Relaxed surfaces of Zr4Si5Se (Cmcm)

Miller indices refer to the conventional cell with roughly a = 3.7 Å, b = 51.7 Å, c = 3.7 Å. A slab's termination, or an adsorbate's site, needn't be the most stable one. Unless it was free, the lattice is the bulk crystal's, which may come from another functional.

A (010) slab (2 Se, 10 Si and 8 Zr atoms), relaxed in r2SCAN:
20
Lattice="3.6926 0 0 0 3.7031 0 0 0 38.7846" pbc="T T F"
Se 0 2.777 7.415
Zr 1.846 0.926 8.499
Si 0 0.926 10.63
Si 1.846 2.777 10.634
Zr 0 2.777 12.78
Si 1.846 0.926 13.611
Si 0 0.926 15.149
Zr 1.846 2.777 15.832
Zr 0 0.926 17.921
Si 1.846 2.777 18.621
Si 1.846 0.926 20.164
Zr 0 2.777 20.864
Zr 1.846 0.926 22.952
Si 0 2.777 23.635
Si 1.846 2.777 25.174
Zr 0 0.926 26.005
Si 1.846 0.926 28.15
Si 0 2.777 28.155
Zr 1.846 2.777 30.285
Se 0 0.926 31.37

A (131) slab (8 Se, 40 Si and 32 Zr atoms), relaxed in r2SCAN with the first 31 atoms held:
80
Lattice="5.2295 0 0 -1.3184 26.151 0 0 0 25.3396" pbc="T T F"
Si 0.641 4.883 10.742
Si 0.633 22.445 10.761
Se 1.944 14.687 10.907
Zr 3.248 23.118 10.864
Zr -0.67 15.664 11.055
Zr 0.633 25.183 11.177
Si 3.248 25.879 11.282
Si 0.641 9.348 11.419
Si 3.256 9.341 11.418
Zr 1.944 19.904 11.698
Si -0.67 20.731 11.824
Si 4.567 6.204 12.265
Zr 1.952 7.032 12.39
Si 0.641 17.594 12.67
Si 3.256 17.587 12.669
Si 0.648 1.056 12.806
Zr 3.263 1.752 12.912
Zr 4.567 11.272 13.034
Zr 0.648 3.818 13.225
Se 1.952 12.248 13.182
Si 3.263 4.491 13.327
Si 3.256 22.052 13.347
Zr 0.641 22.726 13.449
Se -0.663 14.295 13.492
Zr 1.952 15.271 13.64
Zr 3.256 24.791 13.762
Si 0.641 25.487 13.868
Si 0.648 8.949 14.004
Si 3.263 8.956 14.005
Zr -0.663 19.512 14.284
Si 1.952 20.339 14.409
Si 0.563 1.897 7.477
Zr 3.233 2.559 7.799
Se 1.93 12.885 7.86
Si 3.264 5.288 8.019
Si 3.276 22.911 8.004
Zr 0.605 4.561 8.118
Zr 4.542 12.051 8.232
Se -0.675 15.258 8.183
Si 1.952 0.13 8.391
Si 2.115 18.864 8.375
Zr 0.618 23.533 8.361
Zr 3.25 25.634 8.598
Zr 1.94 16.026 8.681
Si 3.208 9.727 8.949
Si 0.64 9.724 8.989
Si 1.915 21.241 8.965
Zr -0.696 20.369 9.202
Si 1.888 6.63 9.448
Zr 4.515 7.362 9.79
Si 3.217 1.421 10.201
Si 0.585 17.986 10.169
Si 3.374 17.974 10.204
Zr 0.614 2.123 10.296
Zr 1.939 11.68 10.508
Zr 3.248 4.194 10.628
Se 4.554 12.722 10.698
Si 1.93 5.749 14.817
Zr 4.575 6.589 14.95
Si 0.709 17.198 15.111
Si 3.148 17.209 15.091
Zr 0.639 1.251 15.492
Zr 1.956 10.946 15.531
Si 3.256 0.658 15.687
Zr 3.288 3.457 15.803
Se 4.568 11.915 15.887
Zr -0.668 14.904 16.012
Zr 3.283 22.285 16.006
Si 0.687 3.986 16.165
Si 0.703 21.66 16.158
Se 1.948 14.086 16.308
Zr 0.644 24.384 16.268
Si 3.258 8.613 16.436
Si 0.682 8.601 16.479
Si 3.3 25.022 16.583
Zr 1.928 19.129 16.72
Si -0.731 17.77 17.027
Zr 1.947 6.266 17.349
Si -0.705 20.098 17.29
Si 4.547 5.357 17.498

A (171) slab (10 Se, 50 Si and 40 Zr atoms), relaxed in r2SCAN:
100
Lattice="5.2295 0 0 -1.3332 27.427 0 0 0 26.4598" pbc="T T F"
Si 3.274 23.636 7.411
Si 0.596 1.41 7.75
Se 4.565 13.087 7.799
Zr 0.611 24.229 7.812
Zr 1.952 12.235 8.005
Si 1.899 21.794 8.087
Zr 3.261 1.99 8.152
Si 4.582 6.539 8.181
Zr -0.707 21.018 8.168
Si 0.636 9.785 8.275
Si 3.278 9.779 8.296
Si 0.635 26.929 8.298
Zr 3.251 26.26 8.415
Se 1.946 15.136 8.574
Si 0.589 18.507 8.577
Si 3.262 18.496 8.621
Si 3.226 4.681 8.69
Zr 1.967 7.312 8.673
Zr 0.613 4.008 8.813
Zr -0.67 16.015 9.082
Si 0.649 22.739 10.018
Zr 4.573 11.383 10.175
Zr 3.253 23.415 10.211
Si 3.246 0.455 10.327
Zr 0.648 1.144 10.549
Zr 1.931 20.153 10.479
Si 0.674 8.895 10.601
Si 3.243 8.898 10.606
Se 1.956 12.348 10.573
Si 1.987 5.569 10.699
Si -0.682 20.877 10.786
Zr 0.627 25.402 10.848
Zr 4.578 6.411 11.036
Si 0.616 17.673 10.965
Si 3.268 17.667 10.965
Se -0.661 14.254 11.105
Si 3.25 26.026 11.096
Zr 3.279 3.123 11.222
Zr 1.952 15.19 11.436
Si 0.654 3.763 11.48
Si 3.247 21.92 12.516
Zr 1.959 10.474 12.601
Zr 0.633 22.55 12.723
Se 4.575 11.426 12.893
Si -0.667 27.068 12.86
Si 0.646 8.007 13.042
Si 3.283 8.001 13.033
Zr -0.658 19.262 12.974
Zr 3.286 0.27 13.07
Si 4.577 4.779 13.226
Si 1.956 20.03 13.234
Si 0.657 16.802 13.418
Si 3.25 16.808 13.427
Zr 3.247 24.54 13.39
Zr 1.961 5.548 13.486
Se 1.958 13.384 13.567
Si 0.638 25.169 13.6
Zr 0.671 2.259 13.737
Si 3.286 2.889 13.944
Zr -0.656 14.335 13.859
Zr 4.581 9.62 15.024
Si 0.65 21.047 14.98
Zr 3.255 21.687 15.237
Se 1.965 10.556 15.355
Zr 1.956 18.398 15.423
Si 1.95 26.21 15.363
Si 0.688 7.137 15.495
Si 3.265 7.143 15.495
Zr -0.656 26.835 15.611
Si 1.985 3.932 15.674
Si -0.683 19.241 15.761
Se 4.577 12.461 15.887
Si 0.63 15.915 15.859
Si 3.29 15.912 15.853
Zr 0.655 23.665 15.911
Zr 4.602 4.657 15.98
Si 3.287 24.355 16.133
Zr 3.28 1.394 16.249
Zr 1.96 13.427 16.285
Si 0.655 2.071 16.442
Zr 1.974 8.795 17.378
Zr 0.691 20.802 17.647
Si 3.272 6.314 17.839
Zr -0.663 17.498 17.787
Si 3.307 20.129 17.77
Si 0.715 6.302 17.883
Se 4.587 9.674 17.885
Zr 1.949 25.977 18.045
Si 0.668 15.025 18.185
Si 3.255 15.03 18.163
Si -0.664 25.307 18.162
Zr 2.011 3.791 18.291
Si 1.952 18.271 18.279
Zr 3.272 22.82 18.308
Si 4.635 3.016 18.373
Zr 4.581 12.574 18.455
Zr 0.692 0.58 18.648
Se 1.968 11.722 18.661
Si 0.708 23.399 18.71
Si 3.259 1.174 19.049

A (151) slab (10 Se, 50 Si and 40 Zr atoms), relaxed in r2SCAN with the first 38 atoms held:
100
Lattice="5.2295 0 0 1.2889 26.6687 0 0 0 27.3879" pbc="T T F"
Si 0.648 1.228 11.353
Si 5.863 22.714 11.392
Zr 3.263 1.911 11.526
Zr 1.952 7.216 11.519
Zr 3.248 23.374 11.559
Zr 0.648 3.936 12.038
Zr 1.944 20.094 12.078
Zr 5.863 25.399 12.071
Si 3.263 4.596 12.205
Si 3.248 26.082 12.243
Si 4.559 20.906 12.283
Zr 4.567 11.373 12.57
Se 1.952 12.331 12.812
Si 3.256 17.694 12.82
Si 5.87 17.701 12.821
Si 0.648 8.967 13.31
Si 3.263 8.974 13.312
Se 4.567 14.338 13.32
Zr 1.952 15.295 13.562
Si 1.959 5.763 13.849
Si 3.27 0.587 13.888
Si 3.256 22.073 13.927
Zr 0.656 1.27 14.061
Zr 4.574 6.575 14.054
Zr 5.87 22.733 14.094
Zr 3.27 3.295 14.573
Zr 4.567 19.453 14.613
Zr 3.256 24.758 14.606
Si 0.656 3.955 14.74
Si 1.952 20.265 14.818
Si 5.87 25.441 14.778
Zr 1.959 10.732 15.105
Se 4.574 11.69 15.347
Si 3.263 17.061 15.356
Si 5.878 17.053 15.355
Si 0.656 8.333 15.847
Si 3.27 8.326 15.845
Se 1.959 13.697 15.855
Se 1.94 13.5 7.581
Zr 4.557 12.66 7.857
Si 3.215 18.935 8.009
Si 5.84 18.96 8.006
Se 4.551 15.597 8.161
Si 0.655 10.247 8.397
Si 3.235 10.251 8.375
Zr 1.932 16.524 8.586
Si 3.196 1.926 8.706
Si 1.957 7.041 8.651
Si 3.252 23.396 8.748
Zr 0.632 2.534 9.046
Zr 4.57 7.837 9.047
Zr 5.836 24.013 9.098
Si 4.567 0.073 9.409
Si 0.603 5.251 9.359
Zr 3.22 4.598 9.533
Si 1.877 21.562 9.463
Zr 4.507 20.787 9.587
Zr 3.241 26.093 9.561
Zr 1.948 12.034 10.107
Si 3.237 18.318 10.348
Si 5.865 18.318 10.336
Se 4.561 13.033 10.401
Si 0.622 9.61 10.788
Si 3.275 9.607 10.782
Se 1.944 14.955 10.784
Zr 4.559 15.902 11.016
Si 4.59 6.334 11.269
Zr 4.573 14.641 16.053
Si 4.584 5.135 16.36
Si 1.95 26.619 16.449
Si 5.88 21.45 16.463
Zr 1.975 5.892 16.595
Zr 3.282 0.604 16.652
Zr 3.251 22.101 16.672
Zr 0.653 2.639 17.137
Zr 1.961 18.857 17.14
Zr 5.886 24.128 17.196
Si 3.259 3.335 17.275
Si 4.549 19.713 17.373
Si 3.289 24.836 17.36
Zr 4.578 10.153 17.559
Si 3.286 16.405 17.86
Si 5.865 16.409 17.851
Se 1.962 11.062 17.987
Si 0.642 7.727 18.271
Si 3.322 7.717 18.313
Zr 1.96 14.007 18.369
Se 4.576 13.154 18.608
Zr 4.615 5.23 18.967
Si 2.007 4.436 19.111
Zr 5.91 21.444 19.139
Zr 1.947 26.619 19.138
Si 3.305 20.779 19.321
Si 4.562 25.964 19.319
Zr 4.563 18.237 19.509
Zr 3.294 2.026 19.588
Zr 3.272 23.494 19.655
Si 0.631 2.655 19.943
Si 1.929 18.986 19.985
Si 5.937 24.115 20.006

A (131) slab (8 Se, 40 Si and 32 Zr atoms), relaxed in r2SCAN:
80
Lattice="5.2295 0 0 -1.3184 26.151 0 0 0 24.8998" pbc="T T F"
Si 1.977 6.573 7.41
Zr 4.572 7.363 7.818
Si 3.198 1.482 7.88
Zr 0.63 2.12 8.184
Se 4.556 12.509 8.249
Si 0.582 18.029 8.19
Si 3.213 17.984 8.164
Si 0.603 4.861 8.264
Si 0.66 22.48 8.44
Zr 3.228 4.221 8.482
Zr 1.942 11.717 8.612
Se 1.938 14.672 8.603
Zr 3.244 23.114 8.743
Si 3.247 25.857 8.761
Zr -0.679 15.657 8.951
Zr 0.635 25.235 8.993
Si 3.264 9.347 9.308
Si 0.623 9.351 9.296
Si -0.702 20.71 9.327
Zr 1.925 19.994 9.543
Si 4.579 6.097 10.099
Zr 1.94 6.963 10.233
Si 3.268 17.603 10.549
Si 0.62 1.016 10.605
Si 0.631 17.597 10.567
Zr 3.253 1.711 10.682
Zr 4.563 11.289 10.915
Zr 0.656 3.781 11.015
Se 1.949 12.272 11.11
Si 3.251 4.435 11.155
Si 3.301 22.037 11.162
Zr 0.658 22.746 11.235
Se -0.664 14.271 11.28
Zr 1.952 15.263 11.401
Zr 3.246 24.814 11.551
Si 0.639 25.474 11.684
Si 0.65 8.927 11.797
Si 3.253 8.937 11.801
Zr -0.65 19.571 12.079
Si 1.952 20.376 12.223
Si 1.959 5.775 12.677
Zr 4.561 6.58 12.821
Si 0.658 17.214 13.099
Si 3.261 17.224 13.102
Si 3.272 0.677 13.216
Zr 0.665 1.337 13.349
Zr 1.959 10.888 13.499
Se 4.575 11.88 13.62
Zr 3.253 3.405 13.664
Si 0.61 4.114 13.737
Si 0.66 21.716 13.745
Se 1.962 13.879 13.789
Zr 3.255 22.37 13.885
Zr -0.652 14.862 13.985
Zr 0.658 24.44 14.218
Si 3.28 8.554 14.333
Si 3.291 25.135 14.295
Si 0.643 8.548 14.35
Zr 1.971 19.188 14.667
Si -0.668 20.054 14.8
Zr 1.986 6.157 15.357
Si 4.613 5.441 15.573
Si 0.647 16.804 15.591
Si 3.288 16.8 15.604
Zr 3.276 0.916 15.906
Zr 4.59 10.494 15.949
Si 0.664 0.294 16.138
Zr 0.667 3.037 16.157
Se 1.973 11.479 16.297
Zr 1.969 14.434 16.287
Zr 0.683 21.93 16.418
Si 3.251 3.671 16.46
Si 3.308 21.29 16.636
Si 3.329 8.122 16.71
Si 0.698 8.167 16.736
Se -0.645 13.642 16.651
Zr 3.281 24.031 16.716
Si 0.713 24.669 17.02
Zr -0.661 18.788 17.082
Si 1.934 19.578 17.49

A (111) slab (8 Se, 40 Si and 32 Zr atoms), relaxed in r2SCAN:
80
Lattice="5.2295 0 0 1.3037 25.8882 0 0 0 25.0248" pbc="T T F"
Si 5.897 21.641 7.65
Si 3.234 17.252 7.819
Si 5.824 17.272 7.831
Si 3.196 25.064 7.758
Zr 3.241 22.329 7.887
Zr 5.87 24.354 7.937
Si 1.997 5.752 8.08
Zr 4.595 6.607 8.406
Se 4.572 11.803 8.373
Se 1.953 13.993 8.544
Si 4.521 19.976 8.713
Zr 1.959 11.044 8.803
Zr 4.564 14.995 8.807
Si 3.283 0.756 8.955
Zr 1.921 19.339 9.019
Si 0.623 4.135 9.108
Zr 0.666 1.32 9.272
Zr 3.25 3.533 9.369
Si 0.641 8.741 9.679
Si 3.286 8.741 9.699
Si 3.285 17.067 10.231
Si 5.863 17.065 10.245
Si 3.306 21.521 10.412
Zr 5.896 22.237 10.421
Zr 3.249 24.32 10.487
Si 5.85 25.023 10.518
Si 4.606 5.567 10.794
Zr 1.963 6.448 10.835
Zr 4.581 10.825 11.13
Se 1.967 11.822 11.241
Se 4.579 13.828 11.249
Zr 1.964 14.826 11.283
Zr 4.588 19.169 11.571
Si 1.962 19.978 11.644
Si 0.661 0.603 11.872
Zr 3.27 1.274 11.855
Zr 0.673 3.365 11.935
Si 3.269 4.029 12.005
Si 0.671 8.557 12.218
Si 3.271 8.567 12.221
Si 3.27 16.935 12.807
Si 5.899 16.925 12.804
Si 5.901 21.463 13.02
Zr 3.268 22.127 13.09
Zr 5.9 24.218 13.17
Si 3.279 24.889 13.153
Si 1.979 5.514 13.381
Zr 4.582 6.323 13.454
Zr 1.976 10.666 13.741
Se 4.591 11.665 13.776
Se 1.974 13.67 13.784
Zr 4.589 14.667 13.895
Zr 1.978 19.044 14.19
Si 4.565 19.925 14.231
Si 3.32 0.47 14.507
Zr 0.692 1.172 14.538
Zr 3.274 3.255 14.603
Si 0.634 3.971 14.613
Si 0.655 8.425 14.794
Si 3.307 8.427 14.78
Si 3.3 16.751 15.346
Si 5.884 16.751 15.325
Zr 5.92 21.959 15.655
Zr 3.274 24.172 15.753
Si 3.318 21.357 15.917
Zr 2.019 6.153 16.006
Si 5.887 24.736 16.07
Zr 4.606 10.497 16.218
Zr 1.981 14.449 16.222
Si 4.649 5.516 16.312
Se 1.988 11.499 16.481
Zr 4.575 18.885 16.619
Se 4.598 13.689 16.652
Si 1.944 19.74 16.945
Zr 3.3 1.138 17.088
Zr 0.7 3.163 17.138
Si 0.706 8.24 17.206
Si 3.346 8.221 17.194
Si 0.744 0.428 17.267
Si 3.273 3.851 17.375

A (151) slab (10 Se, 50 Si and 40 Zr atoms), relaxed in r2SCAN:
100
Lattice="5.2295 0 0 1.2889 26.6687 0 0 0 27.1861" pbc="T T F"
Se 4.579 16.144 7.454
Si 1.885 6.765 7.711
Si 3.426 10.401 7.743
Si 3.158 1.836 7.883
Si 3.283 23.354 8.02
Si 1.59 9.057 8.095
Zr 1.954 16.721 8.093
Zr 0.596 2.471 8.234
Zr 4.404 7.869 8.335
Zr 5.842 23.977 8.374
Si 4.553 0.019 8.617
Si 0.462 5.145 8.553
Zr 3.122 4.501 8.717
Si 1.914 21.584 8.85
Zr 3.231 26.039 8.788
Zr 4.533 20.856 8.991
Zr 2.007 11.945 9.483
Se 4.635 12.885 9.466
Si 5.856 18.454 9.636
Si 3.283 18.436 9.681
Se 1.978 14.942 9.972
Si 3.324 9.617 10.107
Si 0.577 9.58 10.242
Zr 4.586 15.981 10.32
Si 0.596 1.158 10.541
Si 4.548 6.284 10.455
Zr 3.225 1.859 10.703
Zr 1.929 7.181 10.684
Si 5.893 22.698 10.709
Zr 3.265 23.381 10.838
Zr 0.621 3.893 11.177
Zr 5.848 25.412 11.289
Si 3.219 4.549 11.39
Zr 1.947 20.185 11.436
Si 3.239 26.061 11.481
Si 4.562 20.935 11.636
Zr 4.574 11.401 11.887
Se 1.966 12.34 12.129
Si 3.268 17.76 12.098
Si 5.878 17.756 12.119
Se 4.577 14.339 12.543
Si 0.659 8.913 12.591
Si 3.247 8.922 12.598
Zr 1.951 15.336 12.815
Si 1.937 5.722 13.026
Si 3.264 0.583 13.138
Zr 4.561 6.519 13.23
Zr 0.653 1.234 13.285
Si 3.274 22.115 13.279
Zr 5.885 22.768 13.423
Zr 3.255 3.26 13.763
Si 0.637 3.913 13.907
Zr 3.259 24.794 13.901
Zr 4.58 19.509 13.957
Si 5.876 25.445 14.048
Si 1.975 20.306 14.16
Zr 1.96 10.691 14.371
Se 4.564 11.689 14.643
Si 3.252 17.115 14.596
Si 5.894 17.106 14.588
Si 0.643 8.268 15.088
Si 3.263 8.272 15.067
Se 1.945 13.688 15.057
Zr 4.567 14.627 15.299
Si 4.578 5.093 15.55
Si 1.961 26.635 15.705
Zr 1.964 5.842 15.75
Si 5.922 21.479 15.797
Zr 3.292 0.615 15.898
Zr 3.29 22.135 16.009
Zr 0.646 2.647 16.348
Si 3.247 3.33 16.477
Zr 1.982 18.846 16.503
Zr 5.915 24.169 16.483
Si 3.315 24.87 16.645
Si 4.592 19.744 16.731
Zr 4.554 10.046 16.866
Si 3.334 16.447 16.945
Si 5.817 16.41 17.08
Se 1.933 11.086 17.214
Si 0.628 7.592 17.506
Si 3.284 7.574 17.55
Se 4.505 13.143 17.72
Zr 1.904 14.083 17.703
Zr 4.608 5.172 18.195
Si 1.997 4.444 18.336
Zr 1.969 26.658 18.399
Zr 6.019 21.527 18.469
Si 3.449 20.883 18.633
Si 4.588 26.008 18.57
Zr 3.298 2.051 18.812
Zr 4.737 18.159 18.851
Zr 3.315 23.557 18.952
Zr 1.957 9.307 19.093
Si 2.321 16.971 19.091
Si 0.628 2.674 19.166
Si 5.982 24.192 19.303
Si 5.715 15.626 19.443
Si 2.026 19.263 19.475
Se 4.562 9.884 19.732

A (111) slab (8 Se, 40 Si and 32 Zr atoms), relaxed in r2SCAN:
80
Lattice="5.2295 0 0 1.3037 25.8882 0 0 0 25.8673" pbc="T T F"
Si 0.668 8.821 7.797
Si 3.279 8.835 7.805
Si 5.939 21.657 8.054
Si 3.216 25.1 8.169
Zr 3.257 22.373 8.294
Zr 5.892 24.377 8.354
Si 1.971 5.797 8.481
Zr 4.589 6.626 8.758
Se 4.592 11.967 8.864
Se 1.969 14.125 8.917
Zr 1.981 10.959 9.024
Si 4.53 20.112 9.226
Si 3.299 0.778 9.378
Zr 4.581 14.845 9.417
Zr 1.925 19.377 9.493
Si 0.629 4.157 9.551
Zr 0.68 1.344 9.711
Zr 3.249 3.559 9.801
Si 0.667 8.703 10.204
Si 3.278 8.706 10.215
Si 3.25 17.048 10.529
Si 5.894 17.045 10.557
Si 3.289 21.545 10.838
Zr 5.895 22.245 10.826
Zr 3.259 24.336 10.889
Si 5.859 25.036 10.936
Si 4.604 5.571 11.221
Zr 1.969 6.452 11.281
Zr 4.59 10.824 11.501
Se 1.973 11.809 11.581
Se 4.581 13.802 11.761
Zr 1.963 14.813 11.752
Zr 4.58 19.175 11.958
Si 1.962 19.968 12.058
Si 0.664 0.608 12.301
Zr 3.276 1.271 12.284
Zr 0.662 3.362 12.365
Si 3.269 4.035 12.435
Si 0.671 8.55 12.775
Si 3.286 8.566 12.774
Si 3.27 16.942 13.092
Si 5.884 16.926 13.093
Si 5.902 21.457 13.433
Zr 3.278 22.13 13.502
Zr 5.894 24.221 13.583
Si 3.276 24.884 13.566
Si 1.978 5.524 13.809
Zr 4.59 6.317 13.909
Zr 1.977 10.679 14.116
Se 4.589 11.69 14.107
Se 1.967 13.683 14.286
Zr 4.58 14.668 14.366
Zr 1.972 19.04 14.586
Si 4.566 19.921 14.646
Si 3.311 0.456 14.931
Zr 0.682 1.156 14.979
Zr 3.275 3.247 15.041
Si 0.652 3.947 15.029
Si 0.691 8.444 15.338
Si 3.277 8.447 15.31
Si 3.273 16.789 15.664
Si 5.892 16.786 15.653
Zr 5.922 21.933 16.066
Zr 3.26 24.148 16.156
Si 3.311 21.336 16.316
Zr 2.015 6.115 16.374
Zr 4.589 10.647 16.45
Si 5.871 24.714 16.489
Si 4.64 5.38 16.641
Zr 1.959 14.533 16.843
Se 1.971 11.367 16.951
Se 4.578 13.525 17.004
Zr 4.581 18.866 17.109
Si 1.97 19.695 17.386
Zr 3.278 1.116 17.514
Zr 0.683 3.119 17.573
Si 0.724 0.392 17.699
Si 3.231 3.836 17.813
Si 3.273 16.671 18.071
Si 5.891 16.657 18.062

A (130) slab (6 Se, 30 Si and 24 Zr atoms), relaxed in r2SCAN with the first 24 atoms held:
60
Lattice="3.7031 0 0 0 26.4418 0 0 0 27.0726" pbc="T T F"
Zr 0.926 19.199 11.56
Se 2.777 11.628 11.826
Zr 2.777 3.098 11.887
Si 2.777 21.518 12.057
Si 0.926 5.264 12.351
Zr 2.777 14.619 12.467
Zr 2.777 24.226 12.637
Si 0.926 16.722 12.918
Si 2.777 8.173 12.974
Zr 0.926 0.669 13.255
Zr 0.926 10.276 13.425
Si 2.777 19.631 13.541
Si 0.926 3.377 13.835
Zr 0.926 21.797 14.005
Se 0.926 13.266 14.065
Zr 2.777 5.696 14.332
Si 0.926 24.528 14.59
Si 2.777 16.328 14.721
Si 0.926 7.793 14.781
Si 2.777 26.035 14.913
Zr 0.926 18.425 15.171
Se 2.777 10.855 15.437
Zr 2.777 2.324 15.498
Si 2.777 20.744 15.667
Si 2.777 17.709 7.675
Zr 0.926 19.884 8.079
Se 2.777 12.491 8.17
Si 2.777 22.093 8.259
Zr 2.777 15.259 9.022
Zr 2.777 25.041 9.068
Si 0.926 17.414 9.284
Si 2.777 8.909 9.496
Zr 0.926 1.362 9.653
Zr 0.926 11.184 9.785
Si 2.777 20.416 9.93
Si 0.926 4.297 10.173
Zr 0.926 22.568 10.321
Se 0.926 13.996 10.534
Zr 2.777 6.458 10.752
Si 0.926 25.286 10.947
Si 0.926 8.6 11.095
Si 2.777 17.075 11.163
Si 2.777 0.383 11.276
Si 0.926 4.518 15.988
Zr 2.777 13.702 16.113
Si 0.926 15.934 16.326
Zr 2.777 23.476 16.299
Si 2.777 7.436 16.671
Zr 0.926 9.584 16.912
Zr 0.926 26.291 16.899
Si 2.777 19.036 17.263
Si 0.926 2.587 17.433
Zr 0.926 21.027 17.546
Se 0.926 12.433 17.734
Zr 2.777 4.908 17.976
Si 0.926 7.21 18.287
Si 0.926 23.71 18.403
Si 2.777 25.204 18.72
Zr 2.777 1.553 19.042
Si 0.926 3.456 19.597

A (041) slab (6 Se, 30 Si and 24 Zr atoms), relaxed in r2SCAN:
60
Lattice="3.6926 0 0 -1.8463 26.895 0 0 0 27.0826" pbc="T T F"
Si 1.846 3.259 7.498
Si 0 1.865 7.86
Zr 1.846 26.136 8.731
Si 1.846 6.837 8.805
Se 1.846 11.882 8.762
Si 0 24.089 9.05
Zr 0 4.627 9.22
Si 1.846 15.604 9.668
Zr 0 21.376 9.93
Zr 1.846 1.733 9.976
Zr 1.846 9.292 9.987
Zr 0 13.35 10.209
Si 0 7.184 10.402
Si 0 25.929 10.621
Zr 1.846 18.119 10.76
Zr 1.846 23.751 11.122
Si 1.846 4.376 11.221
Si 0 16.043 11.247
Se 0 10.681 11.358
Si 0 2.873 11.615
Si 1.846 21.053 11.786
Si 0 19.574 12.137
Zr 0 0.153 12.284
Si 1.846 7.677 12.304
Se 1.846 13.115 12.287
Si 0 24.89 12.803
Zr 0 5.599 12.886
Si 1.846 16.664 13.085
Zr 1.846 10.259 13.374
Zr 0 22.168 13.461
Zr 1.846 2.687 13.621
Zr 0 14.596 13.709
Si 0 8.192 13.997
Zr 1.846 19.257 14.197
Si 0 26.861 14.28
Se 0 11.74 14.796
Si 0 17.178 14.779
Zr 1.846 24.702 14.798
Si 1.846 5.281 14.946
Si 0 3.802 15.297
Si 1.846 21.983 15.468
Se 1.846 14.175 15.724
Si 1.846 8.812 15.836
Si 0 20.48 15.861
Zr 0 1.104 15.96
Zr 0 6.736 16.323
Si 0 25.822 16.462
Si 1.846 17.671 16.68
Zr 1.846 11.506 16.874
Zr 0 15.564 17.096
Zr 0 23.123 17.106
Zr 1.846 3.479 17.153
Si 0 9.251 17.415
Zr 1.846 20.228 17.863
Si 1.846 0.766 18.032
Se 0 12.974 18.32
Si 0 18.019 18.278
Zr 1.846 25.615 18.351
Si 1.846 22.99 19.223
Si 0 21.597 19.584
